Relaxed surfaces of BaBiO3 (C2/m)

Miller indices refer to the conventional cell with roughly a = 10.6 Å, b = 6.1 Å, c = 6.2 Å, beta = 125.4°. A slab's termination, or an adsorbate's site, needn't be the most stable one. Unless it was free, the lattice is the bulk crystal's, which may come from another functional.

A (110) slab (12 Ba, 12 Bi and 36 O atoms), relaxed in r2SCAN:
60
Lattice="6.1816 0 0 0.0604 10.6135 0 0 0 30.8217" pbc="T T F"
Bi 3.133 1.656 7.979
O 4.995 1.956 8.731
O 2.247 3.166 9.049
O 5.818 5.328 9.205
Ba 3.242 5.697 9.226
O 1.663 7.946 9.447
O 4.663 8.24 9.404
Ba 6.225 10.282 9.434
O 2.655 0.223 9.455
Bi 0.142 3.569 10.076
Bi 3.098 8.908 10.495
Ba 6.214 6.97 11.399
O 1.59 4.694 11.491
O 0.263 1.557 11.66
Ba 3.111 1.889 11.698
O 4.444 10.02 11.727
O 4.556 4.272 11.75
O 3.429 7.124 11.76
O 1.473 9.427 11.844
Bi 3.09 5.296 12.878
Bi 6.151 0.019 12.986
O 2.681 3.519 14.009
Ba 6.144 3.583 14.05
O 1.629 6.327 13.995
O 4.758 1.195 14.067
Ba 3.065 8.806 14.143
O 5.816 8.957 14.138
O 1.551 0.593 14.27
O 4.57 5.856 14.286
Bi 3.076 1.827 15.437
Bi 6.166 7.062 15.385
O 4.673 3.033 16.536
O 1.509 8.296 16.551
Ba 6.177 0.083 16.679
O 3.487 10.546 16.683
O 1.432 2.562 16.827
Ba 3.098 5.306 16.772
O 0.38 5.37 16.812
O 4.484 7.695 16.755
Bi 3.092 8.871 17.836
Bi 6.152 3.594 17.944
O 1.648 10.076 18.977
O 5.813 1.765 19.062
O 4.686 4.618 19.071
Ba 6.131 7.001 19.124
O 4.859 9.483 19.095
O 2.798 7.333 19.162
O 1.471 4.195 19.331
Ba 3.029 1.919 19.422
Bi 6.205 10.595 20.326
Bi 2.919 5.321 20.746
O 4.579 0.649 21.417
O 1.398 0.943 21.375
O 0.405 8.667 21.367
Ba 3.078 9.221 21.388
Ba 6.001 3.192 21.595
O 3.424 3.561 21.616
O 0.813 5.724 21.773
O 4.247 6.933 22.091
Bi 6.109 7.234 22.842

A (110) slab (12 Ba, 12 Bi and 36 O atoms), relaxed in r2SCAN:
60
Lattice="6.1816 0 0 0.0604 10.6135 0 0 0 30.8217" pbc="T T F"
Bi 6.086 0.014 8.05
O 4.349 0.306 9.134
O 1.076 1.327 9.106
O 3.521 3.353 9.174
Ba 6.174 3.87 9.232
O 0.451 9.023 9.246
O 4.655 6.431 9.256
O 1.51 6.129 9.387
Ba 3.095 8.488 9.379
Bi 3.056 1.757 10.291
Bi 6.204 7.091 10.393
O 2.666 0.063 11.426
O 1.647 2.903 11.424
Ba 3.101 5.25 11.379
O 5.857 5.354 11.63
O 4.83 8.224 11.561
Ba 6.147 0.022 11.69
O 4.615 2.284 11.677
O 1.554 7.762 11.731
Bi 0.037 3.545 12.887
Bi 3.145 8.853 12.978
O 1.648 4.786 13.912
O 4.727 10.086 14.029
Ba 3.148 1.836 14.114
Ba 0.067 7.083 14.085
O 3.557 7.105 14.249
O 0.466 1.697 14.275
O 4.583 4.208 14.382
O 1.499 9.491 14.409
Bi 3.084 5.326 15.364
Bi 6.159 0.014 15.457
O 4.66 1.133 16.44
O 1.622 6.463 16.413
O 2.595 3.643 16.547
O 5.745 8.848 16.573
Ba 6.094 3.505 16.708
Ba 3.054 8.871 16.737
O 4.575 5.868 16.793
O 1.413 0.555 16.909
Bi 6.158 7.101 17.844
Bi 3.024 1.796 17.935
O 4.627 3.056 19.145
Ba 3.095 5.318 19.131
O 1.567 8.192 19.09
O 3.446 10.6 19.192
O 4.473 7.73 19.261
Ba 6.141 0.09 19.442
O 1.414 2.437 19.398
O 0.394 5.277 19.396
Bi 3.099 8.863 20.429
Bi 6.186 3.584 20.53
Ba 6.208 7.466 21.443
O 1.611 9.825 21.435
Ba 3.069 1.471 21.59
O 5.722 1.987 21.648
O 2.67 6.93 21.575
O 4.648 9.523 21.565
O 1.985 4.013 21.716
O 4.893 5.035 21.688
Bi 3.157 5.326 22.771

A (111) slab (12 Ba, 12 Bi and 36 O atoms), relaxed in r2SCAN with the first 20 atoms held:
60
Lattice="6.1261 0 0 0.014 8.7109 0 0 0 33.9715" pbc="T T F"
O 4.281 8.353 14.056
O 1.687 4.296 14.224
O 5.86 2.225 15.187
Ba 3.045 2.157 15.416
Bi 6.096 4.303 15.447
Bi 6.103 8.658 15.447
Ba 3.022 6.448 15.477
O 0.207 6.381 15.706
O 4.38 4.309 16.669
O 1.786 0.253 16.837
O 1.193 3.971 17.134
O 4.739 8.625 17.302
O 2.786 6.554 18.265
Bi 3.015 4.277 18.525
Ba 6.096 6.487 18.494
Bi 3.022 8.632 18.525
Ba 6.06 2.067 18.555
O 3.244 1.999 18.784
O 1.305 8.639 19.747
O 4.837 4.582 19.915
O 1.499 4.298 8.25
O 3.817 8.64 8.327
Bi 5.686 8.674 9.141
Ba 2.785 2.131 9.257
Ba 2.719 6.546 9.322
O 5.758 2.216 9.421
Bi 6.025 4.306 9.464
O 5.981 6.416 9.555
O 4.074 4.358 10.201
O 1.712 0.179 10.773
O 4.83 8.648 11.129
O 0.958 4.198 11.239
O 2.842 6.554 12.158
Ba 6.073 2.01 12.378
Bi 3 4.328 12.386
Ba 6.093 6.583 12.374
Bi 3.026 8.659 12.359
O 3.233 2.041 12.582
O 1.358 8.658 13.684
O 4.797 4.638 13.768
O 4.322 8.296 20.204
O 1.634 4.277 20.288
O 5.872 2.183 21.389
Ba 3.032 2.214 21.593
Bi 6.092 4.276 21.612
Ba 3.026 6.352 21.597
Bi 6.118 8.607 21.586
O 0.151 6.381 21.814
O 2.02 0.026 22.733
O 4.288 4.287 22.842
O 1.267 4.045 23.198
O 5.045 8.577 23.77
O 3.138 6.518 24.416
Bi 3.094 8.629 24.508
O 3.346 2.007 24.55
Ba 0.273 6.389 24.65
Ba 0.193 2.093 24.715
Bi 3.433 4.261 24.83
O 5.302 4.295 25.644
O 1.493 8.637 25.722

A (201) slab (24 Ba, 24 Bi and 72 O atoms), relaxed in r2SCAN with the first 42 atoms held:
120
Lattice="10.6574 0 0 -3.5344 11.755 0 0 0 31.5339" pbc="T T F"
Bi 0.064 3.224 13.145
Bi -1.703 9.101 13.145
Ba 7.14 2.147 13.771
Ba 5.373 8.024 13.771
O 6.724 5.226 13.894
O 4.957 11.104 13.894
O 1.793 2.082 14.151
O 0.877 5.129 14.151
O 0.026 7.96 14.151
O -0.89 11.007 14.151
Bi 3.628 1.091 14.456
Bi 1.861 6.968 14.456
O 5.463 0.099 14.761
O 4.612 2.93 14.761
O 3.696 5.977 14.761
O 2.845 8.807 14.761
O 9.422 2.833 15.017
O 7.655 8.71 15.017
Ba 0.116 0.035 15.141
Ba -1.651 5.912 15.141
Bi 5.425 4.836 15.767
Bi 3.658 10.713 15.767
Ba 1.843 3.759 16.393
Ba 0.076 9.636 16.393
O 3.195 0.961 16.517
O 1.428 6.838 16.517
O 8.005 0.864 16.773
O 7.154 3.694 16.773
O 6.238 6.741 16.773
O 5.387 9.572 16.773
Bi 8.989 2.703 17.078
Bi 7.222 8.58 17.078
O 0.166 1.711 17.383
O -0.685 4.542 17.383
O -1.601 7.589 17.383
O -2.452 10.419 17.383
O 4.125 4.445 17.639
O 2.358 10.322 17.639
Ba 5.477 1.647 17.763
Ba 3.71 7.524 17.763
Bi 1.895 0.57 18.389
Bi 0.128 6.447 18.389
Bi -3.526 11.754 8.068
O 6.549 2.18 8.893
Ba 5.273 4.713 8.861
O 4.703 7.847 8.913
Ba 3.39 10.498 8.877
O 0.563 1.71 8.979
O -2.116 10.642 8.998
O -0.161 4.646 9.087
O -1.18 7.806 9.111
Bi 1.654 3.757 9.154
Bi -0.133 9.527 9.169
O 5.729 11.308 9.569
Ba 8.87 2.872 9.921
O 7.459 5.465 9.874
O 2.92 5.562 9.909
Ba 7.131 8.363 9.932
O 1.926 8.603 9.915
O 1.251 11.539 9.917
O 3.803 2.766 9.979
Bi 5.415 1.637 10.512
Bi 3.539 7.433 10.543
Ba -0.067 6.395 10.897
Ba 1.91 0.592 11.153
O 1.309 3.432 11.252
O -0.537 9.653 11.26
O 4.317 9.405 11.44
O 7.099 0.514 11.472
O 6.131 3.442 11.601
O 5.211 6.404 11.561
Bi 5.408 11.235 11.832
Bi 7.143 5.352 11.874
O 9.917 1.301 12.159
O 8.963 4.34 12.245
O 8.075 7.212 12.25
O 7.176 10.174 12.155
O 2.379 7.132 12.346
O 4.231 1.222 12.397
Ba 3.562 4.247 12.439
Ba 1.793 10.183 12.438
O 8.386 2.571 19.137
Ba 7.29 5.365 19.095
Ba 5.52 11.302 19.094
O 6.703 8.416 19.188
O 1.008 8.337 19.284
O 0.12 11.209 19.288
O 2.7 2.492 19.375
O 1.906 5.374 19.379
Bi 3.675 4.313 19.701
Bi 1.94 10.196 19.66
O 6.486 0.351 19.933
O 3.872 9.145 19.973
O 5.518 3.28 20.062
O 4.765 6.144 20.094
O 0.651 0.362 20.282
O -1.038 5.895 20.274
Ba 0.05 3.201 20.381
Ba -1.508 9.154 20.636
Bi 7.202 2.157 21.022
Bi 5.544 8.116 20.991
Ba 3.747 0.922 21.612
O 8.814 1.028 21.555
O 7.832 4.01 21.617
O 7.157 6.945 21.619
Ba 1.952 7.185 21.602
O 6.162 9.986 21.625
O 1.624 10.084 21.66
O 3.354 4.241 21.965
Bi 0.305 0.037 22.38
Bi -1.442 6.022 22.365
O -0.395 7.743 22.423
O -1.414 10.902 22.447
O 0.541 4.906 22.535
O 6.068 1.614 22.641
O 1.397 2.084 22.555
O 4.38 7.702 22.621
Ba 5.693 5.05 22.657
Ba 3.809 10.836 22.672
Bi 1.951 3.795 23.466

A (31-1) slab (12 Ba, 12 Bi and 36 O atoms), relaxed in r2SCAN with the first 20 atoms held:
60
Lattice="6.1565 0 0 -0.0745 8.7106 0 0 0 33.8219" pbc="T T F"
O 1.196 4.37 14.026
O 4.705 8.39 14.147
O 3.337 2.076 15.145
Ba 6.125 2.205 15.365
Bi 3.059 4.351 15.379
Ba -0.007 6.496 15.394
Bi 3.022 8.706 15.379
O 2.781 6.625 15.614
O 1.413 0.311 16.612
O 4.923 4.331 16.733
O 4.329 0.01 17.089
O 1.682 4.03 17.21
O 0.24 6.427 18.208
Bi -0.001 4.346 18.442
Ba 3.028 6.555 18.428
Bi -0.038 8.701 18.442
Ba 3.127 2.136 18.457
O 5.915 2.265 18.677
O 4.473 4.661 19.675
O 1.826 8.682 19.796
O 4.535 8.627 8.214
O 0.732 4.334 8.292
Bi 2.605 4.345 9.102
Ba 5.808 2.206 9.234
Ba 5.841 6.496 9.284
O 2.943 2.1 9.378
Bi 2.921 8.703 9.409
O 2.69 6.606 9.51
O 1.046 0.086 10.161
O 4.781 4.323 10.703
O 1.747 4.238 11.088
O 4.06 0.001 11.188
O 0.094 6.465 12.154
Ba 3.053 2.266 12.329
Bi 6.087 4.363 12.298
Ba 2.948 6.466 12.327
Bi 6.024 8.69 12.341
O 6.001 2.256 12.473
O 4.432 4.588 13.626
O 1.72 8.68 13.674
O 1.301 4.371 20.148
O 4.746 8.464 20.196
O 3.251 2.085 21.349
Ba 0.043 2.075 21.493
Bi 3.154 4.362 21.481
Ba 0.073 6.586 21.495
Bi 3.091 8.689 21.524
O 2.927 6.586 21.668
O 5.192 4.34 22.634
O 1.348 0.103 22.734
O 4.471 0.018 23.119
O 2.049 4.255 23.661
O 0.332 6.446 24.312
O 0.153 2.241 24.444
Bi 0.1 4.348 24.413
Ba 3.336 6.556 24.538
Ba 3.444 2.135 24.588
Bi 0.416 8.706 24.72
O 2.363 0.007 25.53
O 4.643 4.424 25.608

A (110) slab (16 Ba, 16 Bi and 48 O atoms), relaxed in r2SCAN with the first 22 atoms held:
80
Lattice="6.1816 0 0 0.0604 10.6135 0 0 0 35.8289" pbc="T T F"
Bi 3.061 1.791 15.411
Bi 6.182 7.098 15.411
O 4.69 2.995 16.507
O 1.629 8.302 16.507
Ba 0 0.034 16.656
O 0.435 5.245 16.724
Ba 3.121 5.341 16.656
O 3.556 10.552 16.724
O 1.432 2.427 16.91
O 4.553 7.734 16.91
Bi 6.151 3.566 17.914
Bi 3.091 8.873 17.914
O 4.69 4.705 18.919
O 1.629 10.011 18.919
O 5.687 1.887 19.105
O 2.626 7.193 19.105
Ba 3 1.791 19.173
Ba 6.121 7.097 19.173
O 1.432 4.136 19.322
O 4.553 9.443 19.322
Bi 6.121 0.034 20.418
Bi 3.061 5.34 20.418
Bi 3.121 1.672 7.976
O 4.975 1.975 8.744
O 2.231 3.184 9.04
O 5.803 5.342 9.2
Ba 3.23 5.715 9.211
O 1.645 7.964 9.436
O 4.645 8.254 9.381
Ba 6.213 10.298 9.421
O 2.642 0.241 9.453
Bi 0.135 3.587 10.073
Bi 3.086 8.919 10.482
Ba 6.2 6.988 11.391
O 1.588 4.722 11.469
O 0.277 1.556 11.645
Ba 3.109 1.909 11.683
O 3.424 7.132 11.74
O 4.45 10.019 11.707
O 4.555 4.294 11.771
O 1.473 9.427 11.85
Bi 3.07 5.324 12.871
Bi 6.141 0.018 12.97
O 4.727 1.191 14.012
O 2.659 3.578 14.019
O 1.598 6.378 13.969
Ba 6.117 3.612 14.056
Ba 3.071 8.819 14.14
O 5.806 8.963 14.163
O 1.516 0.581 14.278
O 4.536 5.928 14.295
O 4.706 6.511 21.534
O 1.484 1.244 21.551
O 3.436 3.475 21.666
Ba 6.171 3.619 21.689
O 4.455 0.634 21.817
Ba 3.125 8.826 21.773
O 0.402 8.86 21.81
O 1.463 6.06 21.86
Bi 3.041 1.807 22.859
Bi 6.172 7.115 22.958
O 1.588 3.011 23.979
O 4.792 2.42 24.122
O 5.819 5.306 24.089
O 4.687 8.145 24.057
Ba 6.134 10.529 24.146
O 2.723 0.269 24.184
Ba 3.042 5.451 24.438
O 1.473 7.716 24.36
Bi 6.156 3.519 25.347
Bi 2.926 8.852 25.756
O 0.359 1.584 26.376
Ba 3.029 2.141 26.408
O 4.597 4.184 26.448
O 1.416 4.475 26.393
Ba 6.013 6.724 26.618
O 3.439 7.097 26.629
O 0.83 9.255 26.788
O 4.267 10.463 27.085
Bi 6.061 0.153 27.853
